Relaxed structures from a DFT study of Co substituting for Si at the coincidence interface of B20 CoSi(001) with Ti-terminated TiN(111)

They can include metastable forms and reference structures, such as a clean host or a free molecule. Learned potentials proposed many of the starting structures, and made any amorphous part.

A periodic cell (Co73N45Si71Ti60, net moment 4.5 μB), relaxed in r2SCAN with the first 54 atoms held:
249
Lattice="8.7644 0 0 -4.3822 13.1466 0 -0.7296 0.1152 23.0593" pbc="T T T"
N 1.45 0.997 18.618
N 7.294 0.954 18.637
N 2.917 3.534 18.581
N 0.014 3.611 18.566
N 5.823 3.569 18.634
N -1.472 6.168 18.585
N 1.44 6.208 18.599
N 4.365 6.162 18.616
N 4.38 0.949 18.683
N -2.945 8.817 18.679
N -0.006 8.824 18.674
N 2.901 8.774 18.662
N -1.475 11.44 18.699
N -4.361 11.509 18.673
N 1.457 11.472 18.734
Ti 2.895 5.268 19.647
Ti -1.435 2.768 19.661
Ti -1.472 7.897 19.737
Ti 2.973 10.552 19.706
Ti 0.004 0.122 19.779
Ti 2.877 0.099 19.753
Ti 4.371 2.693 19.843
Ti 1.453 2.789 19.82
Ti 5.835 5.296 19.815
Ti -0.015 5.352 19.8
Ti 4.337 7.865 19.83
Ti -2.953 10.542 19.849
Ti 1.444 7.903 19.906
Ti -0.01 10.596 19.942
Ti 1.472 13.241 19.915
Co -0.924 4.048 21.729
Co 3.558 4.154 21.725
Si 2.731 1.835 21.796
Si -1.687 6.347 21.818
Si 2.69 6.474 21.803
Si 6.923 1.785 21.872
Co -0.784 8.612 21.863
Co 3.519 8.699 21.856
Co -0.718 12.825 21.891
Co 3.406 12.785 21.879
Si -1.666 10.73 22
Si 2.469 10.727 22.034
Si 1.313 4.169 22.196
Si -3.056 12.839 22.184
Si 5.69 4.057 22.405
Si -3.041 8.518 22.393
Co 0.435 1.923 22.494
Co 0.453 6.366 22.608
Co 4.849 6.366 22.59
Si 1.326 8.508 22.609
Co 4.795 1.92 22.721
Co -3.926 10.729 22.677
Si 1.307 12.811 22.71
Co 0.402 10.696 22.89
Co -1.049 5.252 0.846
Co 3.324 5.254 0.807
Co 3.291 0.831 0.853
Co 7.75 0.872 0.949
Si -0.146 3.099 0.88
Si 4.184 3.12 0.885
Si -0.161 7.491 0.947
Si 4.238 7.507 0.931
Co -1.077 9.611 0.973
Co 3.345 9.64 1.018
Si 4.239 11.861 1.02
Si -0.194 11.881 1.05
Si 1.194 0.905 1.71
Si 1.204 5.277 1.675
Si 5.574 5.279 1.677
Si 5.563 0.914 1.786
Co 2.077 3.029 1.757
Co 6.473 3.043 1.787
Co -2.302 7.414 1.802
Co 2.092 7.419 1.815
Si -3.191 9.667 1.781
Si 1.198 9.657 1.867
Co -2.309 11.8 1.871
Co 2.088 11.817 1.911
Co -0.116 3.965 3.038
Co 4.25 3.964 3.034
Si 3.37 1.725 3.126
Si 7.774 1.732 3.147
Si -0.992 6.09 3.112
Si 3.394 6.093 3.105
Co -0.134 8.325 3.115
Co 4.264 8.332 3.11
Co -0.138 12.742 3.141
Co 4.273 12.739 3.136
Si -1.002 10.479 3.204
Si 3.399 10.49 3.215
Si 2.013 3.907 3.911
Si 6.401 3.91 3.918
Co 1.149 1.764 4.002
Co 5.524 1.767 4.009
Co 1.145 6.144 3.98
Co 5.529 6.139 3.976
Si -2.359 8.282 3.971
Si 2.025 8.281 3.979
Si -2.374 12.67 4.001
Si 2.014 12.673 4.015
Co -3.231 10.525 4.056
Co 1.142 10.526 4.068
Co 3.335 5.221 5.243
Co 3.33 0.842 5.291
Co 7.725 0.843 5.296
Si -0.179 3.08 5.304
Si 4.203 3.081 5.295
Co -1.042 5.221 5.257
Si -0.169 7.46 5.346
Si 4.222 7.463 5.333
Co -1.051 9.601 5.335
Co 3.343 9.598 5.332
Si -0.181 11.839 5.388
Si 4.211 11.842 5.385
Si 1.192 5.269 6.109
Si 5.59 5.262 6.104
Si 1.183 0.88 6.168
Si 5.584 0.873 6.153
Co 2.055 3.012 6.161
Co 6.467 3.023 6.177
Co -2.311 7.416 6.211
Co 2.065 7.417 6.202
Si -3.181 9.656 6.205
Si 1.205 9.653 6.201
Co -2.323 11.779 6.27
Co 2.084 11.779 6.257
Co 4.272 3.946 7.41
Co -0.121 3.956 7.439
Si 3.377 1.693 7.507
Si -1.001 6.081 7.546
Si 3.398 6.097 7.458
Co -0.104 8.333 7.504
Co 4.296 8.328 7.501
Co -0.1 12.702 7.505
Co 4.27 12.722 7.524
Si 7.765 1.704 7.596
Si -0.991 10.47 7.626
Si 3.401 10.464 7.64
Co 5.557 1.721 8.33
Si 1.996 3.864 8.252
Si 6.402 3.917 8.322
Co 5.547 6.129 8.293
Co 1.106 1.761 8.433
Co 1.11 6.14 8.354
Si -2.331 8.245 8.386
Si 2.042 8.252 8.373
Si -2.393 12.63 8.409
Si 2.051 12.647 8.407
Co -3.255 10.497 8.512
Co 1.159 10.489 8.455
Co 3.29 5.17 9.49
Co 3.338 0.803 9.611
Si 4.259 3.076 9.652
Co -0.984 5.127 9.703
Co 7.769 0.764 9.838
Co -0.983 9.507 9.756
Co 3.407 9.453 9.774
Si 4.289 7.24 9.89
Si -0.151 11.811 9.931
Si -0.1 7.363 10.009
Si -0.1 3 10.167
Si 4.247 11.663 10.236
Si 5.442 0.891 10.449
Co 2.217 3.014 10.45
Co 5.372 5.005 10.446
Si 1.246 5.103 10.386
Co 6.403 2.969 10.464
Co -2.274 7.15 10.524
Co 2.125 7.25 10.522
Si 1.294 0.882 10.563
Si -3.123 9.386 10.571
Si 1.249 9.544 10.555
Co -2.263 11.723 10.631
Co 1.993 11.832 10.618
Ti 4.397 2.719 12.414
Ti 2.913 5.352 12.424
Ti 2.919 0.098 12.518
Ti -0.042 5.426 12.506
Ti 4.364 8.029 12.475
Ti -1.503 8.077 12.543
Ti -0.006 10.635 12.543
Ti -4.387 13.141 12.531
Ti 1.414 2.699 12.597
Ti 7.314 2.703 12.595
Ti 5.851 5.412 12.587
Ti 1.448 8.036 12.642
Ti 2.905 10.584 12.582
Ti -2.949 10.659 12.706
Ti 1.49 13.18 12.701
N 4.374 4.469 13.648
N -0.014 1.793 13.729
N 2.92 1.845 13.663
N 5.833 1.843 13.714
N -1.47 4.47 13.667
N 1.445 4.501 13.662
N -0.028 7.133 13.698
N 2.912 7.112 13.699
N 5.824 7.165 13.713
N -1.477 9.775 13.748
N -0.013 12.371 13.721
N 4.359 9.729 13.769
N 1.448 9.769 13.787
N 2.931 12.324 13.789
N -2.921 12.399 13.772
Ti 1.453 0.968 14.929
Ti 4.366 0.977 14.94
Ti -0.022 3.611 14.917
Ti 2.924 3.6 14.851
Ti 5.827 3.582 14.878
Ti -1.466 6.228 14.9
Ti 1.454 6.215 14.873
Ti 4.355 6.224 14.874
Ti 7.31 0.96 14.952
Ti 2.915 8.849 14.954
Ti -2.938 8.864 14.957
Ti -0.025 8.87 14.951
Ti -1.442 11.494 14.957
Ti 1.436 11.47 14.968
Ti 4.358 11.496 14.996
N 1.464 2.721 16.15
N 4.37 2.714 16.144
N 2.914 5.342 16.125
N 5.825 5.348 16.142
N -0.011 5.355 16.143
N -0.005 0.084 16.2
N 2.926 0.08 16.196
N 7.288 2.717 16.154
N -1.477 7.971 16.187
N 1.442 7.974 16.19
N 4.368 7.965 16.18
N -2.925 10.598 16.223
N -0.013 10.597 16.23
N 2.908 10.586 16.218
N 1.442 13.223 16.211
Ti 0.008 1.83 17.401
Ti 2.916 1.835 17.416
Ti 5.825 1.821 17.417
Ti 1.438 4.448 17.354
Ti 4.392 4.444 17.395
Ti -1.484 4.473 17.399
Ti -0.004 7.088 17.418
Ti 2.904 7.094 17.421
Ti 5.817 7.08 17.424
Ti -2.932 12.331 17.43
Ti -1.467 9.727 17.486
Ti 1.436 9.723 17.488
Ti 4.373 9.711 17.472
Ti 0.006 12.334 17.507
Ti 2.905 12.361 17.472

A periodic cell (Co73N45Si71Ti60, net moment 4.3 μB), relaxed in r2SCAN with the first 54 atoms held:
249
Lattice="8.7644 0 0 -4.3822 13.1466 0 -0.7296 0.1152 23.0593" pbc="T T T"
N 1.45 0.997 18.618
N 7.294 0.954 18.637
N 2.917 3.534 18.581
N 0.014 3.611 18.566
N 5.823 3.569 18.634
N -1.472 6.168 18.585
N 1.44 6.208 18.599
N 4.365 6.162 18.616
N 4.38 0.949 18.683
N -2.945 8.817 18.679
N -0.006 8.824 18.674
N 2.901 8.774 18.662
N -1.475 11.44 18.699
N -4.361 11.509 18.673
N 1.457 11.472 18.734
Ti 2.895 5.268 19.647
Ti -1.435 2.768 19.661
Ti -1.472 7.897 19.737
Ti 2.973 10.552 19.706
Ti 0.004 0.122 19.779
Ti 2.877 0.099 19.753
Ti 4.371 2.693 19.843
Ti 1.453 2.789 19.82
Ti 5.835 5.296 19.815
Ti -0.015 5.352 19.8
Ti 4.337 7.865 19.83
Ti -2.953 10.542 19.849
Ti 1.444 7.903 19.906
Ti -0.01 10.596 19.942
Ti 1.472 13.241 19.915
Co -0.924 4.048 21.729
Co 3.558 4.154 21.725
Si 2.731 1.835 21.796
Si -1.687 6.347 21.818
Si 2.69 6.474 21.803
Si 6.923 1.785 21.872
Co -0.784 8.612 21.863
Co 3.519 8.699 21.856
Co -0.718 12.825 21.891
Co 3.406 12.785 21.879
Si -1.666 10.73 22
Si 2.469 10.727 22.034
Si 1.313 4.169 22.196
Si -3.056 12.839 22.184
Si 5.69 4.057 22.405
Si -3.041 8.518 22.393
Co 0.435 1.923 22.494
Co 0.453 6.366 22.608
Co 4.849 6.366 22.59
Si 1.326 8.508 22.609
Co 4.795 1.92 22.721
Co -3.926 10.729 22.677
Si 1.307 12.811 22.71
Co 0.402 10.696 22.89
Co -1.048 5.261 0.845
Co 3.325 5.263 0.806
Co 3.291 0.839 0.853
Co 7.75 0.879 0.948
Si -0.145 3.107 0.878
Si 4.186 3.128 0.882
Si -0.159 7.502 0.945
Si 4.24 7.519 0.93
Co -1.078 9.622 0.973
Co 3.345 9.65 1.019
Si -0.193 11.89 1.05
Si 4.24 11.871 1.02
Si 1.195 0.918 1.71
Si 1.206 5.293 1.674
Si 5.576 5.295 1.674
Si 5.565 0.927 1.785
Co 2.078 3.043 1.753
Co 6.474 3.057 1.782
Co -2.302 7.433 1.799
Co 2.092 7.437 1.814
Si -3.189 9.685 1.783
Si 1.2 9.675 1.869
Co -2.309 11.817 1.87
Co 2.087 11.834 1.913
Co -0.114 3.985 3.032
Co 4.249 3.984 3.027
Si 3.37 1.744 3.123
Si 7.775 1.751 3.144
Si -0.989 6.113 3.104
Si 3.395 6.116 3.099
Co -0.134 8.348 3.112
Co 4.263 8.357 3.107
Co -0.139 12.763 3.141
Co 4.272 12.76 3.136
Si -1.001 10.505 3.205
Si 3.4 10.515 3.216
Si 2.016 3.931 3.905
Si 6.403 3.936 3.907
Co 1.151 1.787 4
Co 5.523 1.789 4.002
Co 1.147 6.174 3.971
Co 5.529 6.17 3.965
Si -2.356 8.313 3.966
Si 2.027 8.314 3.977
Si -2.374 12.697 4.002
Si 2.014 12.701 4.019
Co -3.233 10.557 4.059
Co 1.144 10.561 4.069
Co -1.037 5.255 5.245
Co 3.336 5.253 5.234
Co 3.329 0.872 5.295
Co 7.728 0.872 5.298
Si -0.172 3.111 5.292
Si 4.202 3.11 5.281
Si -0.166 7.5 5.337
Si 4.222 7.503 5.325
Co -1.047 9.642 5.334
Co 3.337 9.644 5.337
Si -0.176 11.877 5.398
Si 4.209 11.88 5.399
Co 6.475 3.061 6.148
Si 1.199 5.309 6.096
Si 5.594 5.3 6.085
Si 1.183 0.917 6.176
Si 5.583 0.921 6.156
Co 2.055 3.046 6.162
Co -2.314 7.457 6.194
Co 2.068 7.463 6.192
Si -3.176 9.695 6.2
Si 1.202 9.706 6.209
Co -2.319 11.82 6.277
Co 2.072 11.843 6.294
Co -0.108 3.996 7.415
Co 4.284 3.98 7.383
Si 3.397 6.133 7.441
Si 3.38 1.74 7.509
Si -0.988 6.129 7.51
Co -0.105 8.373 7.497
Co 4.289 8.381 7.497
Co -0.094 12.757 7.525
Co 4.274 12.772 7.548
Si 7.769 1.742 7.597
Si -0.985 10.516 7.639
Si 3.396 10.534 7.631
Co 5.568 1.813 8.297
Si 2.007 3.917 8.254
Si 6.441 3.938 8.271
Co 1.122 6.181 8.33
Co 5.543 6.159 8.282
Co 1.103 1.829 8.448
Si -2.319 8.286 8.377
Si 2.029 8.3 8.355
Si -2.391 12.666 8.416
Co -3.245 10.532 8.497
Co 1.155 10.569 8.472
Si 2.008 12.759 8.501
Co 3.347 5.208 9.476
Co 3.297 0.852 9.627
Si 4.26 3.062 9.673
Co -0.987 5.19 9.655
Co 3.378 9.544 9.731
Si 4.258 7.395 9.767
Co -0.976 9.558 9.768
Co 7.8 0.85 9.868
Si -0.11 7.406 9.974
Si -0.096 11.946 10.063
Si -0.119 3.091 10.21
Si 4.276 11.734 10.174
Si 5.418 5.178 10.32
Si 1.276 5.188 10.365
Co 2.216 3.093 10.471
Co 6.362 3.141 10.481
Co -2.309 7.208 10.511
Co 2.143 7.303 10.502
Si 1.275 0.938 10.575
Co 5.39 0.974 10.599
Si -3.131 9.435 10.564
Si 1.239 9.561 10.555
Co -2.262 11.746 10.631
Co 2.077 11.784 10.623
Ti 2.905 5.327 12.434
Ti 2.916 0.08 12.514
Ti 4.385 2.691 12.453
Ti -0.04 5.373 12.497
Ti 4.366 8.021 12.456
Ti -1.503 8.053 12.538
Ti -4.402 13.129 12.521
Ti 1.412 2.677 12.613
Ti 7.297 2.651 12.588
Ti 1.447 8.022 12.634
Ti -0.011 10.62 12.56
Ti 2.905 10.576 12.58
Ti 1.461 13.174 12.638
Ti 5.888 5.376 12.662
Ti -2.945 10.651 12.715
N 4.378 4.455 13.635
N -0.018 1.777 13.736
N 2.918 1.827 13.678
N 5.827 1.819 13.734
N -1.451 4.417 13.686
N 1.443 4.482 13.665
N -0.027 7.103 13.685
N 2.915 7.098 13.688
N 5.824 7.151 13.705
N -1.479 9.758 13.747
N -0.02 12.355 13.73
N 4.362 9.713 13.765
N 1.452 9.755 13.785
N 2.918 12.313 13.785
N -2.926 12.387 13.772
Ti 1.452 0.948 14.933
Ti 7.305 0.939 14.941
Ti 4.362 0.955 14.935
Ti -0.024 3.6 14.924
Ti 2.932 3.595 14.861
Ti 5.824 3.569 14.897
Ti -1.472 6.209 14.904
Ti 1.455 6.202 14.871
Ti 4.355 6.206 14.876
Ti -2.934 8.836 14.948
Ti 2.915 8.834 14.947
Ti -0.025 8.854 14.945
Ti -1.453 11.479 14.965
Ti 1.439 11.455 14.966
Ti 4.363 11.48 14.99
N -0.01 5.345 16.147
N 2.913 5.335 16.129
N 5.826 5.339 16.149
N 1.463 2.711 16.154
N 4.37 2.702 16.15
N 7.289 2.702 16.158
N -1.476 7.961 16.186
N 1.443 7.967 16.187
N 4.368 7.958 16.178
N -2.927 10.588 16.223
N -0.013 10.588 16.227
N 2.907 10.578 16.215
N -4.391 13.22 16.2
N -1.459 13.216 16.2
N 1.44 13.212 16.21
Ti 0.006 1.824 17.404
Ti 2.915 1.831 17.418
Ti 5.825 1.815 17.418
Ti 1.442 4.444 17.357
Ti 4.391 4.442 17.401
Ti -1.482 4.469 17.404
Ti -0.004 7.082 17.416
Ti 2.905 7.089 17.419
Ti 5.817 7.075 17.426
Ti -2.932 12.328 17.433
Ti -1.467 9.725 17.485
Ti 1.435 9.719 17.487
Ti 4.372 9.709 17.468
Ti 0.004 12.33 17.506
Ti 2.905 12.356 17.471

A periodic cell (Co73N45Si71Ti60, net moment 6.6 μB), relaxed in r2SCAN with the first 54 atoms held:
249
Lattice="8.7644 0 0 -4.3822 13.1466 0 -0.7296 0.1152 23.0593" pbc="T T T"
N 1.45 0.997 18.618
N 7.294 0.954 18.637
N 2.917 3.534 18.581
N 0.014 3.611 18.566
N 5.823 3.569 18.634
N -1.472 6.168 18.585
N 1.44 6.208 18.599
N 4.365 6.162 18.616
N 4.38 0.949 18.683
N -2.945 8.817 18.679
N -0.006 8.824 18.674
N 2.901 8.774 18.662
N -1.475 11.44 18.699
N -4.361 11.509 18.673
N 1.457 11.472 18.734
Ti 2.895 5.268 19.647
Ti -1.435 2.768 19.661
Ti -1.472 7.897 19.737
Ti 2.973 10.552 19.706
Ti 0.004 0.122 19.779
Ti 2.877 0.099 19.753
Ti 4.371 2.693 19.843
Ti 1.453 2.789 19.82
Ti 5.835 5.296 19.815
Ti -0.015 5.352 19.8
Ti 4.337 7.865 19.83
Ti -2.953 10.542 19.849
Ti 1.444 7.903 19.906
Ti -0.01 10.596 19.942
Ti 1.472 13.241 19.915
Co -0.924 4.048 21.729
Co 3.558 4.154 21.725
Si 2.731 1.835 21.796
Si -1.687 6.347 21.818
Si 2.69 6.474 21.803
Si 6.923 1.785 21.872
Co -0.784 8.612 21.863
Co 3.519 8.699 21.856
Co -0.718 12.825 21.891
Co 3.406 12.785 21.879
Si -1.666 10.73 22
Si 2.469 10.727 22.034
Si 1.313 4.169 22.196
Si -3.056 12.839 22.184
Si 5.69 4.057 22.405
Si -3.041 8.518 22.393
Co 0.435 1.923 22.494
Co 0.453 6.366 22.608
Co 4.849 6.366 22.59
Si 1.326 8.508 22.609
Co 4.795 1.92 22.721
Co -3.926 10.729 22.677
Si 1.307 12.811 22.71
Co 0.402 10.696 22.89
Co -1.054 5.26 0.847
Co 3.32 5.261 0.807
Co 3.286 0.838 0.853
Co 7.745 0.879 0.949
Si -0.151 3.105 0.878
Si 4.18 3.126 0.883
Si -0.166 7.498 0.945
Si 4.234 7.514 0.93
Co -1.084 9.619 0.973
Co 3.339 9.646 1.018
Si -0.199 11.887 1.048
Si 4.234 11.868 1.019
Si 1.189 0.916 1.71
Si 1.198 5.289 1.675
Si 5.568 5.291 1.676
Si 5.557 0.925 1.784
Co 2.071 3.042 1.754
Co 6.466 3.055 1.784
Co -2.311 7.427 1.8
Co 2.084 7.431 1.813
Si -3.198 9.679 1.78
Si 1.191 9.669 1.866
Co -2.318 11.813 1.868
Co 2.08 11.831 1.91
Co -0.125 3.981 3.035
Co 4.238 3.981 3.031
Si 3.359 1.742 3.123
Si 7.766 1.748 3.145
Si -1.002 6.108 3.108
Si 3.383 6.111 3.103
Co -0.146 8.342 3.112
Co 4.249 8.351 3.109
Co -0.151 12.76 3.138
Co 4.262 12.755 3.134
Si -1.014 10.498 3.2
Si 3.388 10.508 3.214
Si 2.003 3.928 3.907
Si 6.391 3.93 3.91
Co 1.14 1.784 4
Co 5.512 1.787 4.002
Co 1.135 6.17 3.978
Co 5.513 6.164 3.972
Si -2.372 8.304 3.965
Si 2.011 8.304 3.978
Si -2.387 12.693 3.998
Si 2.002 12.698 4.01
Co -3.247 10.547 4.056
Co 1.13 10.553 4.062
Co -1.054 5.246 5.247
Co 3.315 5.254 5.242
Co 3.315 0.869 5.296
Co 7.712 0.865 5.298
Si -0.188 3.105 5.297
Si 4.186 3.105 5.283
Si -0.187 7.487 5.337
Si 4.2 7.494 5.335
Co -1.07 9.632 5.33
Co 3.317 9.627 5.334
Si -0.199 11.867 5.378
Si 4.195 11.871 5.388
Si 1.174 5.303 6.105
Si 5.577 5.285 6.088
Si 1.168 0.911 6.172
Si 5.57 0.914 6.152
Co 2.039 3.041 6.159
Co 6.457 3.044 6.161
Co -2.329 7.445 6.191
Co 2.036 7.465 6.234
Si -3.201 9.682 6.2
Si 1.18 9.696 6.197
Co -2.345 11.817 6.262
Co 2.059 11.818 6.271
Co -0.131 3.987 7.428
Co 4.266 3.966 7.386
Si 3.376 6.131 7.447
Si 3.362 1.728 7.512
Si -1.017 6.115 7.524
Co -0.12 8.378 7.495
Co 4.25 8.38 7.507
Co -0.104 12.741 7.492
Co 4.252 12.76 7.535
Si 7.759 1.737 7.591
Si -1.025 10.512 7.604
Si 3.367 10.507 7.64
Si 1.984 3.898 8.248
Co 5.551 1.77 8.349
Si 6.426 3.929 8.287
Co 5.519 6.131 8.287
Co 1.086 6.186 8.344
Si -2.37 8.255 8.359
Co 1.113 10.576 8.448
Si -2.408 12.667 8.41
Si 2.037 12.71 8.418
Co 1.086 1.805 8.45
Si 1.96 8.321 8.459
Co -3.288 10.542 8.502
Co 3.318 5.194 9.461
Co 3.325 0.824 9.619
Si 4.225 3.092 9.643
Co -0.995 5.192 9.687
Co -1.092 9.536 9.695
Si 4.244 7.388 9.763
Co 3.356 9.545 9.787
Co 7.735 0.839 9.87
Si -0.156 11.803 10.008
Si -0.095 7.462 10.058
Si -0.137 3.072 10.223
Si 4.233 11.735 10.194
Si 5.378 5.173 10.338
Si 1.257 5.149 10.364
Si 5.43 0.976 10.486
Co 2.205 3.067 10.461
Co 6.324 3.118 10.48
Co -2.331 7.202 10.503
Co 2.172 7.221 10.526
Si 1.28 0.925 10.573
Si -3.174 9.431 10.568
Co -2.291 11.755 10.63
Co 2.007 11.852 10.617
Co 1.109 9.506 10.667
Ti 4.394 2.69 12.445
Ti 2.917 5.331 12.42
Ti 2.919 0.082 12.517
Ti -0.025 5.391 12.506
Ti 4.365 8.009 12.457
Ti -1.491 8.061 12.513
Ti 0 10.634 12.539
Ti -4.389 13.138 12.537
Ti 1.417 2.681 12.607
Ti 7.314 2.666 12.598
Ti 1.45 8.026 12.624
Ti 2.905 10.58 12.567
Ti 5.901 5.374 12.659
Ti -2.943 10.655 12.714
Ti 1.489 13.163 12.699
N 4.387 4.455 13.634
N -0.011 1.783 13.744
N 2.925 1.829 13.676
N 5.836 1.823 13.727
N -1.439 4.421 13.689
N 1.454 4.486 13.664
N -0.025 7.113 13.687
N 2.928 7.098 13.694
N 5.832 7.15 13.699
N -1.469 9.763 13.739
N -0.014 12.36 13.733
N 4.361 9.713 13.757
N 1.456 9.754 13.776
N 2.932 12.316 13.794
N -2.919 12.391 13.776
Ti 1.459 0.953 14.935
Ti 4.37 0.962 14.945
Ti -0.014 3.604 14.928
Ti 2.937 3.597 14.856
Ti 5.83 3.564 14.893
Ti -1.468 6.21 14.904
Ti 1.465 6.209 14.87
Ti 4.36 6.207 14.874
Ti -2.933 8.833 14.943
Ti 2.921 8.838 14.943
Ti -0.021 8.857 14.941
Ti 7.312 0.942 14.96
Ti -1.443 11.487 14.966
Ti 1.443 11.456 14.967
Ti 4.361 11.479 14.989
N -0.005 5.35 16.146
N 2.918 5.336 16.128
N 5.83 5.339 16.147
N 1.468 2.714 16.155
N 4.374 2.706 16.152
N 7.293 2.706 16.159
N -1.474 7.963 16.182
N 1.446 7.968 16.186
N 4.373 7.957 16.176
N -2.924 10.588 16.22
N -0.011 10.588 16.229
N 2.911 10.578 16.217
N -4.385 13.221 16.204
N -1.455 13.217 16.202
N 1.444 13.216 16.215
Ti 0.009 1.826 17.407
Ti 2.917 1.831 17.417
Ti 5.826 1.818 17.423
Ti 1.444 4.446 17.357
Ti 4.394 4.443 17.4
Ti -1.481 4.47 17.403
Ti -0.003 7.083 17.415
Ti 2.907 7.09 17.417
Ti 5.819 7.079 17.426
Ti -2.931 12.327 17.433
Ti -1.465 9.723 17.484
Ti 1.437 9.718 17.486
Ti 4.375 9.708 17.467
Ti 0.007 12.329 17.508
Ti 2.906 12.356 17.472
